Relaxed crystal structures

Cs2Rh3S6 (C2/m), relaxed in r2SCAN:
{"group": "C2/m", "cell": {"a": 6.282, "b": 10.868, "c": 7.973, "beta": 105.26}, "sites": [["Cs", "4g", 0, 0.1665, 0], ["Rh", "2c", 0, 0, 0.5], ["Rh", "4h", 0, 0.3315, 0.5], ["S", "4i", 0.2857, 0, 0.3491], ["S", "8j", 0.2189, 0.1652, 0.6516]]}

CsMo2TcS3 (P21/m), relaxed in r2SCAN:
{"group": "P2_1/m", "cell": {"a": 9.351, "b": 4.404, "c": 9.49, "beta": 120.75}, "sites": [["Cs", "2e", 0.3266, 0.25, 0.6622], ["Tc", "2e", 0.0278, 0.25, 0.1769], ["Mo", "2e", 0.8281, 0.25, 0.8506], ["Mo", "2e", 0.1438, 0.25, 0.9717], ["S", "2e", 0.3258, 0.25, 0.2764], ["S", "2e", 0.7264, 0.25, 0.0498], ["S", "2e", 0.9463, 0.25, 0.6677]]}

CsCeS2 (R-3m), relaxed in r2SCAN:
{"group": "R-3m", "cell": {"a": 4.288, "c": 24.216}, "sites": [["Cs", "3a", 0, 0, 0], ["Ce", "3b", 0, 0, 0.5], ["S", "6c", 0, 0, 0.2286]]}

Ni2RhS4 (Imma), relaxed in r2SCAN:
{"group": "Imma", "cell": {"a": 6.721, "b": 6.784, "c": 9.537}, "sites": [["Ni", "4c", 0.25, 0.25, 0.25], ["Ni", "4e", 0, 0.25, 0.6252], ["Rh", "4a", 0, 0, 0], ["S", "8h", 0, 0.0159, 0.2471], ["S", "8i", 0.2404, 0.25, 0.0108]]}

RhRuS4 (P21/c), relaxed in r2SCAN:
{"group": "P2_1/c", "cell": {"a": 5.652, "b": 5.678, "c": 5.703, "beta": 89.45}, "sites": [["Rh", "2a", 0, 0, 0], ["Ru", "2d", 0.5, 0, 0.5], ["S", "4e", 0.1148, 0.109, 0.393], ["S", "4e", 0.3913, 0.6159, 0.3844]]}
